Relaxed structures from a DFT study of these cases:
- a 2-atom Ag cluster on bare Si(100), with buckled dimers (p(2×2))
- a single Ag adatom on bare Si(100), with buckled dimers (p(2×2))
- a 3-atom Ag cluster on bare Si(100), with buckled dimers (p(2×2))
- a 4-atom Ag cluster on bare Si(100), with buckled dimers (p(2×2))
- a 5-atom Ag cluster on bare Si(100), with buckled dimers (p(2×2))
- a 6-atom Ag cluster on bare Si(100), with buckled dimers (p(2×2))

They can include metastable forms and reference structures, such as a clean host or a free molecule. Learned potentials proposed many of the starting structures, and made any amorphous part.

A slab (AgH16Si56, net moment 1 μB), relaxed in r2SCAN+rVV10 with the first 32 atoms held:
73
Lattice="10.8715 0 0 0 10.8715 0 0 0 27.7" pbc="T T F"
H 0.814 0.798 2.007
H 6.227 0.815 2
H 1.92 1.904 2.007
H 7.338 1.927 2
H 3.515 3.532 2.007
H 8.969 3.509 2
H 4.622 4.638 2.007
H 10.08 4.621 2
H 6.25 6.233 2.007
H 0.791 6.251 2
H 7.356 7.34 2.007
H 1.903 7.362 2
H 3.533 8.945 2
H 8.951 8.968 2.007
H 4.644 10.056 2
H 10.057 10.074 2.007
Si 0 0 2.928
Si 5.436 0 2.928
Si 2.718 2.718 2.928
Si 8.154 2.718 2.928
Si 0 5.436 2.928
Si 5.436 5.436 2.928
Si 2.718 8.154 2.928
Si 8.154 8.154 2.928
Si 4.077 1.359 4.287
Si 9.513 1.359 4.287
Si 1.359 4.077 4.287
Si 6.795 4.077 4.287
Si 4.077 6.795 4.287
Si 9.513 6.795 4.287
Si 1.359 9.513 4.287
Si 6.795 9.513 4.287
Si 8.141 0.013 5.648
Si 5.471 2.677 5.649
Si 10.827 2.763 5.634
Si 2.705 5.449 5.648
Si 8.166 5.424 5.641
Si 0.041 8.119 5.649
Si 5.394 8.196 5.636
Si 2.736 10.853 5.64
Si 1.343 1.376 6.879
Si 4.091 4.064 6.92
Si 6.773 6.817 6.892
Si 9.526 9.499 6.92
Si 6.795 1.326 7.102
Si 9.498 4.092 7.09
Si 1.393 6.795 7.102
Si 4.066 9.524 7.101
Si 0.018 0.013 8.221
Si 2.706 2.701 8.221
Si 5.464 5.421 8.224
Si 8.169 8.126 8.224
Si 8.127 2.718 8.477
Si 0.001 5.463 8.477
Si 2.744 8.17 8.535
Si 5.42 10.846 8.535
Si 9.628 1.358 9.708
Si 1.361 3.962 9.708
Si 6.704 4.142 9.724
Si 9.448 6.886 9.724
Si 4.043 1.496 9.79
Si 4.234 6.75 9.781
Si 6.84 9.356 9.781
Si 1.222 9.547 9.79
Si 3.438 4.687 10.487
Si 8.903 10.152 10.487
Si 1.992 0.726 10.626
Si 7.897 5.693 11.049
Si 6.162 7.428 10.994
Si 5.046 3.162 11.144
Si 10.429 8.544 11.145
Si 0.321 2.398 11.156
Ag 9.512 4.078 12.042

A slab (AgH16Si56, net moment 1 μB), relaxed in PBEsol with the first 32 atoms held:
73
Lattice="10.8715 0 0 0 10.8715 0 0 0 27.7" pbc="T T F"
H 0.814 0.798 2.007
H 6.227 0.815 2
H 1.92 1.904 2.007
H 7.338 1.927 2
H 3.515 3.532 2.007
H 8.969 3.509 2
H 4.622 4.638 2.007
H 10.08 4.621 2
H 6.25 6.233 2.007
H 0.791 6.251 2
H 7.356 7.34 2.007
H 1.903 7.362 2
H 3.533 8.945 2
H 8.951 8.968 2.007
H 4.644 10.056 2
H 10.057 10.074 2.007
Si 0 0 2.928
Si 5.436 0 2.928
Si 2.718 2.718 2.928
Si 8.154 2.718 2.928
Si 0 5.436 2.928
Si 5.436 5.436 2.928
Si 2.718 8.154 2.928
Si 8.154 8.154 2.928
Si 4.077 1.359 4.287
Si 9.513 1.359 4.287
Si 1.359 4.077 4.287
Si 6.795 4.077 4.287
Si 4.077 6.795 4.287
Si 9.513 6.795 4.287
Si 1.359 9.513 4.287
Si 6.795 9.513 4.287
Si 8.14 0.012 5.643
Si 5.472 2.676 5.645
Si 10.824 2.766 5.631
Si 2.706 5.45 5.643
Si 8.165 5.425 5.638
Si 0.043 8.118 5.645
Si 5.391 8.198 5.635
Si 2.737 10.853 5.636
Si 1.343 1.375 6.873
Si 4.093 4.066 6.914
Si 6.772 6.818 6.893
Si 9.524 9.496 6.914
Si 6.793 1.321 7.093
Si 9.495 4.095 7.083
Si 1.397 6.797 7.093
Si 4.063 9.527 7.094
Si 0.019 0.01 8.212
Si 2.708 2.699 8.212
Si 5.461 5.423 8.224
Si 8.167 8.129 8.224
Si 8.123 2.717 8.459
Si 0.002 5.467 8.458
Si 2.739 8.177 8.523
Si 5.413 10.851 8.523
Si 9.626 1.363 9.683
Si 1.356 3.964 9.682
Si 6.693 4.123 9.708
Si 9.466 6.897 9.708
Si 4.051 1.51 9.78
Si 4.224 6.759 9.774
Si 6.831 9.367 9.774
Si 1.207 9.538 9.781
Si 3.454 4.671 10.421
Si 8.919 10.136 10.422
Si 1.981 0.737 10.579
Si 6.196 7.394 10.928
Si 7.919 5.671 11
Si 0.315 2.404 11.133
Si 5.054 3.159 11.165
Si 10.43 8.535 11.165
Ag 9.522 4.067 11.979

A slab (AgH16Si56, net moment 1 μB), relaxed in rev-vdW-DF2 with the first 32 atoms held:
73
Lattice="10.8715 0 0 0 10.8715 0 0 0 27.7" pbc="T T F"
H 0.814 0.798 2.007
H 6.227 0.815 2
H 1.92 1.904 2.007
H 7.338 1.927 2
H 3.515 3.532 2.007
H 8.969 3.509 2
H 4.622 4.638 2.007
H 10.08 4.621 2
H 6.25 6.233 2.007
H 0.791 6.251 2
H 7.356 7.34 2.007
H 1.903 7.362 2
H 3.533 8.945 2
H 8.951 8.968 2.007
H 4.644 10.056 2
H 10.057 10.074 2.007
Si 0 0 2.928
Si 5.436 0 2.928
Si 2.718 2.718 2.928
Si 8.154 2.718 2.928
Si 0 5.436 2.928
Si 5.436 5.436 2.928
Si 2.718 8.154 2.928
Si 8.154 8.154 2.928
Si 4.077 1.359 4.287
Si 9.513 1.359 4.287
Si 1.359 4.077 4.287
Si 6.795 4.077 4.287
Si 4.077 6.795 4.287
Si 9.513 6.795 4.287
Si 1.359 9.513 4.287
Si 6.795 9.513 4.287
Si 10.826 2.763 5.646
Si 5.394 8.196 5.648
Si 2.736 10.854 5.649
Si 8.141 0.012 5.658
Si 5.469 2.678 5.659
Si 2.707 5.449 5.657
Si 8.163 5.427 5.654
Si 0.04 8.121 5.659
Si 1.344 1.374 6.901
Si 4.095 4.068 6.942
Si 6.77 6.82 6.922
Si 9.522 9.495 6.942
Si 6.795 1.325 7.116
Si 9.495 4.095 7.108
Si 1.393 6.795 7.116
Si 4.064 9.525 7.117
Si 0.018 0.01 8.249
Si 2.708 2.7 8.249
Si 5.462 5.425 8.265
Si 8.165 8.128 8.265
Si 8.122 2.719 8.499
Si -0.001 5.468 8.499
Si 2.74 8.171 8.557
Si 5.419 10.849 8.557
Si 9.623 1.36 9.737
Si 1.359 3.966 9.736
Si 4.052 1.502 9.826
Si 6.699 4.133 9.765
Si 4.227 6.761 9.828
Si 9.457 6.891 9.765
Si 6.828 9.362 9.828
Si 1.216 9.537 9.826
Si 3.439 4.689 10.536
Si 8.901 10.15 10.537
Si 1.997 0.721 10.667
Si 7.907 5.683 11.085
Si 6.156 7.434 11.064
Si 0.308 2.41 11.199
Si 5.06 3.149 11.229
Si 10.44 8.529 11.229
Ag 9.507 4.083 12.147

A slab (Ag2H16Si56), relaxed in r2SCAN+rVV10 with the first 32 atoms held:
74
Lattice="10.8715 0 0 0 10.8715 0 0 0 27.7" pbc="T T F"
H 0.814 0.798 2.007
H 6.227 0.815 2
H 1.92 1.904 2.007
H 7.338 1.927 2
H 3.515 3.532 2.007
H 8.969 3.509 2
H 4.622 4.638 2.007
H 10.08 4.621 2
H 6.25 6.233 2.007
H 0.791 6.251 2
H 7.356 7.34 2.007
H 1.903 7.362 2
H 3.533 8.945 2
H 8.951 8.968 2.007
H 4.644 10.056 2
H 10.057 10.074 2.007
Si 0 0 2.928
Si 5.436 0 2.928
Si 2.718 2.718 2.928
Si 8.154 2.718 2.928
Si 0 5.436 2.928
Si 5.436 5.436 2.928
Si 2.718 8.154 2.928
Si 8.154 8.154 2.928
Si 4.077 1.359 4.287
Si 9.513 1.359 4.287
Si 1.359 4.077 4.287
Si 6.795 4.077 4.287
Si 4.077 6.795 4.287
Si 9.513 6.795 4.287
Si 1.359 9.513 4.287
Si 6.795 9.513 4.287
Si 8.151 0.002 5.648
Si 5.478 2.683 5.639
Si 8.169 5.414 5.647
Si 2.707 5.451 5.648
Si 0.054 8.107 5.639
Si 5.389 8.192 5.646
Si 10.836 2.76 5.653
Si 2.715 10.867 5.661
Si 1.319 1.375 6.945
Si 4.096 4.067 6.904
Si 6.785 6.811 6.895
Si 9.56 9.49 6.902
Si 6.814 1.347 7.075
Si 9.517 4.109 7.106
Si 1.378 6.776 7.101
Si 4.028 9.508 7.097
Si 2.732 2.731 8.238
Si 5.425 5.463 8.236
Si 8.181 8.127 8.194
Si 10.839 0.008 8.283
Si 5.428 10.852 8.441
Si 8.18 2.711 8.476
Si 0.018 5.462 8.54
Si 2.666 8.155 8.546
Si 6.873 9.411 9.602
Si 4.07 1.448 9.711
Si 6.69 4.083 9.694
Si 9.589 1.319 9.773
Si 1.378 3.937 9.804
Si 4.17 6.767 9.797
Si 9.555 7.004 9.796
Si 1.133 9.491 9.826
Si 1.996 0.67 10.484
Si 7.532 6.113 10.466
Si 3.426 4.702 10.628
Si 8.498 10.451 10.969
Si 5.112 3.037 11.141
Si 5.934 7.741 11.052
Si 0.419 2.25 11.165
Si 10.294 8.702 11.339
Ag 6.819 1.322 11.959
Ag 6.749 9.517 12.588

A slab (Ag2H16Si56), relaxed in r2SCAN+rVV10 with the first 32 atoms held:
74
Lattice="10.8715 0 0 0 10.8715 0 0 0 27.7" pbc="T T F"
H 0.814 0.798 2.007
H 6.227 0.815 2
H 1.92 1.904 2.007
H 7.338 1.927 2
H 3.515 3.532 2.007
H 8.969 3.509 2
H 4.622 4.638 2.007
H 10.08 4.621 2
H 6.25 6.233 2.007
H 0.791 6.251 2
H 7.356 7.34 2.007
H 1.903 7.362 2
H 3.533 8.945 2
H 8.951 8.968 2.007
H 4.644 10.056 2
H 10.057 10.074 2.007
Si 0 0 2.928
Si 5.436 0 2.928
Si 2.718 2.718 2.928
Si 8.154 2.718 2.928
Si 0 5.436 2.928
Si 5.436 5.436 2.928
Si 2.718 8.154 2.928
Si 8.154 8.154 2.928
Si 4.077 1.359 4.287
Si 9.513 1.359 4.287
Si 1.359 4.077 4.287
Si 6.795 4.077 4.287
Si 4.077 6.795 4.287
Si 9.513 6.795 4.287
Si 1.359 9.513 4.287
Si 6.795 9.513 4.287
Si 8.143 0.015 5.646
Si 5.477 2.685 5.64
Si 10.837 2.755 5.642
Si 8.175 5.412 5.643
Si 2.697 5.46 5.643
Si 0.035 8.117 5.642
Si 5.395 8.187 5.64
Si 2.729 10.857 5.646
Si 1.333 1.37 6.913
Si 4.083 4.07 6.897
Si 6.788 6.802 6.896
Si 9.539 9.503 6.912
Si 6.826 1.367 7.09
Si 9.518 4.098 7.103
Si 1.354 6.775 7.103
Si 4.046 9.505 7.09
Si 0 0.001 8.245
Si 2.73 2.715 8.208
Si 5.435 5.437 8.222
Si 8.141 8.158 8.207
Si 5.436 0.001 8.431
Si 8.209 2.73 8.514
Si 0 5.436 8.55
Si 2.663 8.142 8.514
Si 4.005 1.424 9.648
Si 6.866 9.449 9.647
Si 6.701 4.12 9.746
Si 4.169 6.752 9.746
Si 9.606 1.252 9.771
Si 1.417 3.925 9.808
Si 9.455 6.947 9.806
Si 1.268 9.623 9.77
Si 3.476 4.672 10.609
Si 7.392 6.203 10.602
Si 0.661 2.011 10.973
Si 10.209 8.865 10.965
Si 2.463 0.33 11.062
Si 5.11 2.975 11.08
Si 5.761 7.899 11.08
Si 8.407 10.546 11.062
Ag 6.552 1.084 12.018
Ag 4.318 9.79 12.018

A slab (Ag2H16Si56), relaxed in r2SCAN+rVV10 with the first 32 atoms held:
74
Lattice="10.8715 0 0 0 10.8715 0 0 0 27.7" pbc="T T F"
H 0.814 0.798 2.007
H 6.227 0.815 2
H 1.92 1.904 2.007
H 7.338 1.927 2
H 3.515 3.532 2.007
H 8.969 3.509 2
H 4.622 4.638 2.007
H 10.08 4.621 2
H 6.25 6.233 2.007
H 0.791 6.251 2
H 7.356 7.34 2.007
H 1.903 7.362 2
H 3.533 8.945 2
H 8.951 8.968 2.007
H 4.644 10.056 2
H 10.057 10.074 2.007
Si 0 0 2.928
Si 5.436 0 2.928
Si 2.718 2.718 2.928
Si 8.154 2.718 2.928
Si 0 5.436 2.928
Si 5.436 5.436 2.928
Si 2.718 8.154 2.928
Si 8.154 8.154 2.928
Si 4.077 1.359 4.287
Si 9.513 1.359 4.287
Si 1.359 4.077 4.287
Si 6.795 4.077 4.287
Si 4.077 6.795 4.287
Si 9.513 6.795 4.287
Si 1.359 9.513 4.287
Si 6.795 9.513 4.287
Si 8.151 0.004 5.646
Si 5.472 2.675 5.637
Si 10.833 2.764 5.642
Si 2.697 5.453 5.641
Si 0.045 8.104 5.637
Si 5.395 8.19 5.648
Si 2.741 10.854 5.641
Si 8.16 5.438 5.654
Si 1.345 1.366 6.89
Si 4.082 4.06 6.895
Si 6.781 6.832 6.939
Si 9.535 9.468 6.904
Si 6.809 1.341 7.077
Si 9.517 4.126 7.094
Si 1.376 6.78 7.103
Si 4.046 9.508 7.103
Si 2.693 2.729 8.22
Si 5.418 5.424 8.227
Si 0.03 10.845 8.194
Si 8.145 8.182 8.277
Si 8.174 2.728 8.442
Si 10.866 5.488 8.541
Si 2.695 8.139 8.538
Si 5.444 10.843 8.473
Si 9.622 1.282 9.603
Si 4.065 1.466 9.679
Si 6.699 4.093 9.699
Si 1.397 3.986 9.783
Si 4.225 6.777 9.8
Si 9.521 7.01 9.833
Si 6.838 9.429 9.771
Si 1.158 9.479 9.805
Si 2.04 0.63 10.464
Si 7.47 6.161 10.482
Si 3.461 4.727 10.62
Si 0.427 2.233 11.044
Si 8.572 10.524 10.955
Si 5.109 3.044 11.125
Si 5.902 7.735 11.166
Si 10.319 8.731 11.325
Ag 6.82 1.334 11.929
Ag 9.505 1.422 12.55

A slab (Ag2H16Si56), relaxed in PBEsol with the first 32 atoms held:
74
Lattice="10.8715 0 0 0 10.8715 0 0 0 27.7" pbc="T T F"
H 0.814 0.798 2.007
H 6.227 0.815 2
H 1.92 1.904 2.007
H 7.338 1.927 2
H 3.515 3.532 2.007
H 8.969 3.509 2
H 4.622 4.638 2.007
H 10.08 4.621 2
H 6.25 6.233 2.007
H 0.791 6.251 2
H 7.356 7.34 2.007
H 1.903 7.362 2
H 3.533 8.945 2
H 8.951 8.968 2.007
H 4.644 10.056 2
H 10.057 10.074 2.007
Si 0 0 2.928
Si 5.436 0 2.928
Si 2.718 2.718 2.928
Si 8.154 2.718 2.928
Si 0 5.436 2.928
Si 5.436 5.436 2.928
Si 2.718 8.154 2.928
Si 8.154 8.154 2.928
Si 4.077 1.359 4.287
Si 9.513 1.359 4.287
Si 1.359 4.077 4.287
Si 6.795 4.077 4.287
Si 4.077 6.795 4.287
Si 9.513 6.795 4.287
Si 1.359 9.513 4.287
Si 6.795 9.513 4.287
Si 8.143 0.016 5.643
Si 5.477 2.686 5.638
Si 10.835 2.757 5.64
Si 8.177 5.411 5.638
Si 2.695 5.462 5.638
Si 0.037 8.115 5.64
Si 5.395 8.187 5.638
Si 2.729 10.856 5.643
Si 1.335 1.373 6.908
Si 4.083 4.075 6.889
Si 6.79 6.797 6.889
Si 9.537 9.5 6.907
Si 6.83 1.372 7.084
Si 9.52 4.101 7.099
Si 1.352 6.771 7.099
Si 4.042 9.5 7.084
Si 0 0.001 8.237
Si 2.725 2.727 8.204
Si 5.436 5.437 8.215
Si 8.147 8.147 8.203
Si 5.435 0.001 8.411
Si 8.207 2.74 8.507
Si 0 5.436 8.548
Si 2.664 8.132 8.507
Si 4.018 1.431 9.62
Si 6.854 9.442 9.62
Si 6.695 4.124 9.734
Si 4.174 6.746 9.734
Si 9.6 1.256 9.754
Si 1.416 3.934 9.812
Si 9.456 6.941 9.81
Si 1.27 9.616 9.755
Si 3.486 4.661 10.61
Si 7.381 6.214 10.599
Si 0.687 1.982 10.915
Si 10.185 8.889 10.921
Si 2.485 0.322 11.027
Si 8.386 10.55 11.029
Si 5.125 2.955 11.067
Si 5.744 7.919 11.066
Ag 6.513 1.046 11.964
Ag 4.357 9.827 11.964

A slab (Ag2H16Si56), relaxed in rev-vdW-DF2 with the first 32 atoms held:
74
Lattice="10.8715 0 0 0 10.8715 0 0 0 27.7" pbc="T T F"
H 0.814 0.798 2.007
H 6.227 0.815 2
H 1.92 1.904 2.007
H 7.338 1.927 2
H 3.515 3.532 2.007
H 8.969 3.509 2
H 4.622 4.638 2.007
H 10.08 4.621 2
H 6.25 6.233 2.007
H 0.791 6.251 2
H 7.356 7.34 2.007
H 1.903 7.362 2
H 3.533 8.945 2
H 8.951 8.968 2.007
H 4.644 10.056 2
H 10.057 10.074 2.007
Si 0 0 2.928
Si 5.436 0 2.928
Si 2.718 2.718 2.928
Si 8.154 2.718 2.928
Si 0 5.436 2.928
Si 5.436 5.436 2.928
Si 2.718 8.154 2.928
Si 8.154 8.154 2.928
Si 4.077 1.359 4.287
Si 9.513 1.359 4.287
Si 1.359 4.077 4.287
Si 6.795 4.077 4.287
Si 4.077 6.795 4.287
Si 9.513 6.795 4.287
Si 1.359 9.513 4.287
Si 6.795 9.513 4.287
Si 8.142 0.015 5.656
Si 5.474 2.687 5.652
Si 10.838 2.754 5.653
Si 8.175 5.412 5.652
Si 2.697 5.459 5.652
Si 0.034 8.117 5.652
Si 5.398 8.185 5.652
Si 2.729 10.857 5.656
Si 1.337 1.371 6.935
Si 4.08 4.073 6.919
Si 6.792 6.799 6.919
Si 9.536 9.501 6.933
Si 6.824 1.368 7.106
Si 9.519 4.098 7.118
Si 1.353 6.774 7.118
Si 4.047 9.503 7.107
Si 2.726 2.719 8.246
Si 5.435 5.438 8.25
Si 8.145 8.155 8.243
Si 0 0 8.27
Si 5.436 0.001 8.456
Si 8.204 2.735 8.536
Si 2.666 8.137 8.537
Si -0.001 5.437 8.575
Si 4.014 1.427 9.682
Si 6.859 9.446 9.683
Si 9.597 1.254 9.797
Si 6.697 4.119 9.777
Si 4.17 6.748 9.777
Si 1.271 9.615 9.797
Si 1.413 3.94 9.855
Si 9.46 6.939 9.852
Si 3.463 4.688 10.704
Si 7.401 6.19 10.68
Si 0.658 2.008 10.995
Si 10.219 8.859 11.016
Si 2.468 0.324 11.095
Si 5.121 2.964 11.13
Si 5.747 7.909 11.127
Si 8.403 10.546 11.1
Ag 6.58 1.1 12.114
Ag 4.295 9.776 12.113

A slab (Ag3H16Si56, net moment 1 μB), relaxed in r2SCAN+rVV10 with the first 32 atoms held:
75
Lattice="10.8715 0 0 0 10.8715 0 0 0 27.7" pbc="T T F"
H 0.814 0.798 2.007
H 6.227 0.815 2
H 1.92 1.904 2.007
H 7.338 1.927 2
H 3.515 3.532 2.007
H 8.969 3.509 2
H 4.622 4.638 2.007
H 10.08 4.621 2
H 6.25 6.233 2.007
H 0.791 6.251 2
H 7.356 7.34 2.007
H 1.903 7.362 2
H 3.533 8.945 2
H 8.951 8.968 2.007
H 4.644 10.056 2
H 10.057 10.074 2.007
Si 0 0 2.928
Si 5.436 0 2.928
Si 2.718 2.718 2.928
Si 8.154 2.718 2.928
Si 0 5.436 2.928
Si 5.436 5.436 2.928
Si 2.718 8.154 2.928
Si 8.154 8.154 2.928
Si 4.077 1.359 4.287
Si 9.513 1.359 4.287
Si 1.359 4.077 4.287
Si 6.795 4.077 4.287
Si 4.077 6.795 4.287
Si 9.513 6.795 4.287
Si 1.359 9.513 4.287
Si 6.795 9.513 4.287
Si 8.13 0.031 5.645
Si 5.469 2.684 5.641
Si 10.837 2.74 5.646
Si 8.169 5.415 5.641
Si 2.711 5.453 5.649
Si 0.033 8.126 5.637
Si 5.401 8.188 5.645
Si 2.742 10.849 5.643
Si 1.356 1.351 6.913
Si 4.107 4.067 6.919
Si 6.778 6.798 6.905
Si 9.515 9.511 6.896
Si 6.781 1.348 7.106
Si 9.482 4.063 7.085
Si 1.384 6.81 7.08
Si 4.083 9.541 7.104
Si 2.697 2.735 8.214
Si 5.451 5.439 8.247
Si 8.116 8.191 8.19
Si 10.857 10.869 8.233
Si 10.87 5.439 8.416
Si 8.112 2.7 8.519
Si 2.757 8.175 8.505
Si 5.429 0.011 8.558
Si 9.43 6.89 9.574
Si 9.586 1.271 9.729
Si 1.427 4.035 9.659
Si 4.16 6.696 9.736
Si 4.003 1.522 9.811
Si 6.689 4.152 9.789
Si 6.886 9.416 9.793
Si 1.272 9.568 9.769
Si 1.948 0.779 10.628
Si 6.024 7.544 10.937
Si 8.753 10.284 10.937
Si 0.301 2.454 11.027
Si 4.758 3.429 10.988
Si 7.819 5.863 10.975
Si 10.436 8.498 11.006
Si 2.987 5.13 11.053
Ag 9.614 4.171 11.977
Ag 1.274 6.687 11.987
Ag 9.485 6.811 12.659

A slab (Ag3H16Si56, net moment 1 μB), relaxed in r2SCAN+rVV10 with the first 32 atoms held:
75
Lattice="10.8715 0 0 0 10.8715 0 0 0 27.7" pbc="T T F"
H 0.814 0.798 2.007
H 6.227 0.815 2
H 1.92 1.904 2.007
H 7.338 1.927 2
H 3.515 3.532 2.007
H 8.969 3.509 2
H 4.622 4.638 2.007
H 10.08 4.621 2
H 6.25 6.233 2.007
H 0.791 6.251 2
H 7.356 7.34 2.007
H 1.903 7.362 2
H 3.533 8.945 2
H 8.951 8.968 2.007
H 4.644 10.056 2
H 10.057 10.074 2.007
Si 0 0 2.928
Si 5.436 0 2.928
Si 2.718 2.718 2.928
Si 8.154 2.718 2.928
Si 0 5.436 2.928
Si 5.436 5.436 2.928
Si 2.718 8.154 2.928
Si 8.154 8.154 2.928
Si 4.077 1.359 4.287
Si 9.513 1.359 4.287
Si 1.359 4.077 4.287
Si 6.795 4.077 4.287
Si 4.077 6.795 4.287
Si 9.513 6.795 4.287
Si 1.359 9.513 4.287
Si 6.795 9.513 4.287
Si 8.13 0.022 5.643
Si 5.471 2.684 5.645
Si 10.839 2.747 5.637
Si 8.162 5.42 5.649
Si 2.703 5.457 5.64
Si 0.035 8.132 5.646
Si 5.404 8.188 5.641
Si 2.742 10.842 5.645
Si 1.357 1.362 6.896
Si 4.093 4.073 6.904
Si 6.766 6.806 6.921
Si 9.516 9.521 6.913
Si 6.788 1.331 7.104
Si 9.488 4.062 7.08
Si 1.389 6.809 7.085
Si 4.091 9.525 7.106
Si 0.014 0.004 8.231
Si 2.758 2.68 8.19
Si 5.42 5.434 8.245
Si 8.176 8.137 8.217
Si 0.003 5.433 8.417
Si 8.114 2.697 8.503
Si 2.76 8.172 8.517
Si 5.443 10.861 8.558
Si 1.443 3.982 9.573
Si 6.71 4.176 9.734
Si 9.445 6.836 9.662
Si 1.286 9.602 9.726
Si 9.6 1.306 9.767
Si 3.985 1.454 9.794
Si 4.184 6.722 9.786
Si 6.868 9.351 9.813
Si 8.924 10.095 10.629
Si 2.119 0.586 10.938
Si 4.848 3.327 10.937
Si 0.437 2.373 11.004
Si 3.055 5.01 10.974
Si 6.113 7.442 10.986
Si 10.574 8.416 11.027
Si 7.881 5.742 11.052
Ag 9.571 4.16 11.984
Ag 1.298 6.73 11.972
Ag 1.36 4.085 12.646

A slab (Ag3H16Si56, net moment 1 μB), relaxed in r2SCAN+rVV10 with the first 32 atoms held:
75
Lattice="10.8715 0 0 0 10.8715 0 0 0 27.7" pbc="T T F"
H 0.814 0.798 2.007
H 6.227 0.815 2
H 1.92 1.904 2.007
H 7.338 1.927 2
H 3.515 3.532 2.007
H 8.969 3.509 2
H 4.622 4.638 2.007
H 10.08 4.621 2
H 6.25 6.233 2.007
H 0.791 6.251 2
H 7.356 7.34 2.007
H 1.903 7.362 2
H 3.533 8.945 2
H 8.951 8.968 2.007
H 4.644 10.056 2
H 10.057 10.074 2.007
Si 0 0 2.928
Si 5.436 0 2.928
Si 2.718 2.718 2.928
Si 8.154 2.718 2.928
Si 0 5.436 2.928
Si 5.436 5.436 2.928
Si 2.718 8.154 2.928
Si 8.154 8.154 2.928
Si 4.077 1.359 4.287
Si 9.513 1.359 4.287
Si 1.359 4.077 4.287
Si 6.795 4.077 4.287
Si 4.077 6.795 4.287
Si 9.513 6.795 4.287
Si 1.359 9.513 4.287
Si 6.795 9.513 4.287
Si 8.143 0.011 5.64
Si 5.454 2.701 5.65
Si 10.837 2.757 5.642
Si 8.172 5.42 5.641
Si 0.057 8.098 5.635
Si 5.397 8.188 5.642
Si 2.734 10.854 5.641
Si 2.705 5.449 5.654
Si 1.355 1.377 6.904
Si 6.779 6.8 6.903
Si 9.548 9.481 6.879
Si 4.079 4.079 6.957
Si 6.797 1.356 7.063
Si 9.523 4.115 7.092
Si 1.381 6.773 7.115
Si 4.038 9.502 7.092
Si 8.175 8.135 8.187
Si 0.021 10.853 8.191
Si 2.66 2.745 8.267
Si 5.412 5.497 8.271
Si 5.412 0.003 8.437
Si 8.151 2.741 8.439
Si 0.014 5.449 8.546
Si 2.704 8.139 8.548
Si 9.628 1.326 9.603
Si 6.827 9.396 9.599
Si 4.045 1.47 9.709
Si 6.681 4.102 9.714
Si 1.416 3.991 9.846
Si 4.164 6.74 9.85
Si 9.531 6.99 9.775
Si 1.159 9.488 9.78
Si 2.013 0.643 10.485
Si 7.505 6.136 10.484
Si 8.647 10.374 10.736
Si 3.304 4.85 10.989
Si 0.391 2.237 11.1
Si 5.026 3.122 11.105
Si 5.919 7.767 11.102
Si 10.351 8.667 11.276
Ag 6.652 1.497 12.04
Ag 9.373 1.207 12.449
Ag 6.953 9.655 12.462

A slab (Ag3H16Si56, net moment 1 μB), relaxed in r2SCAN+rVV10 with the first 32 atoms held:
75
Lattice="10.8715 0 0 0 10.8715 0 0 0 27.7" pbc="T T F"
H 0.814 0.798 2.007
H 6.227 0.815 2
H 1.92 1.904 2.007
H 7.338 1.927 2
H 3.515 3.532 2.007
H 8.969 3.509 2
H 4.622 4.638 2.007
H 10.08 4.621 2
H 6.25 6.233 2.007
H 0.791 6.251 2
H 7.356 7.34 2.007
H 1.903 7.362 2
H 3.533 8.945 2
H 8.951 8.968 2.007
H 4.644 10.056 2
H 10.057 10.074 2.007
Si 0 0 2.928
Si 5.436 0 2.928
Si 2.718 2.718 2.928
Si 8.154 2.718 2.928
Si 0 5.436 2.928
Si 5.436 5.436 2.928
Si 2.718 8.154 2.928
Si 8.154 8.154 2.928
Si 4.077 1.359 4.287
Si 9.513 1.359 4.287
Si 1.359 4.077 4.287
Si 6.795 4.077 4.287
Si 4.077 6.795 4.287
Si 9.513 6.795 4.287
Si 1.359 9.513 4.287
Si 6.795 9.513 4.287
Si 8.14 0.014 5.645
Si 5.481 2.672 5.639
Si 10.836 2.754 5.646
Si 8.163 5.422 5.646
Si 2.702 5.451 5.64
Si 0.039 8.115 5.638
Si 5.4 8.191 5.645
Si 2.733 10.863 5.646
Si 1.346 1.375 6.921
Si 4.094 4.06 6.888
Si 6.782 6.811 6.921
Si 9.532 9.493 6.902
Si 6.81 1.343 7.102
Si 9.491 4.086 7.09
Si 1.372 6.782 7.091
Si 4.068 9.535 7.091
Si 10.842 0.024 8.23
Si 2.729 2.734 8.231
Si 5.421 5.428 8.226
Si 8.13 8.187 8.235
Si 8.172 2.703 8.508
Si 10.867 5.434 8.488
Si 2.719 8.158 8.487
Si 5.45 10.853 8.511
Si 4.065 1.478 9.738
Si 6.673 4.087 9.731
Si 9.468 6.899 9.739
Si 1.253 9.556 9.737
Si 9.605 1.277 9.763
Si 1.337 3.933 9.761
Si 4.219 6.812 9.757
Si 6.873 9.419 9.771
Si 1.989 0.749 10.498
Si 3.345 4.806 10.521
Si 7.404 6.159 10.497
Si 10.238 8.787 10.899
Si 4.964 3.19 11.101
Si 8.552 10.475 11.065
Si 0.384 2.277 11.174
Si 5.874 7.761 11.173
Ag 7.781 0.514 13.144
Ag 5.845 2.453 13.203
Ag 6.961 1.593 15.427
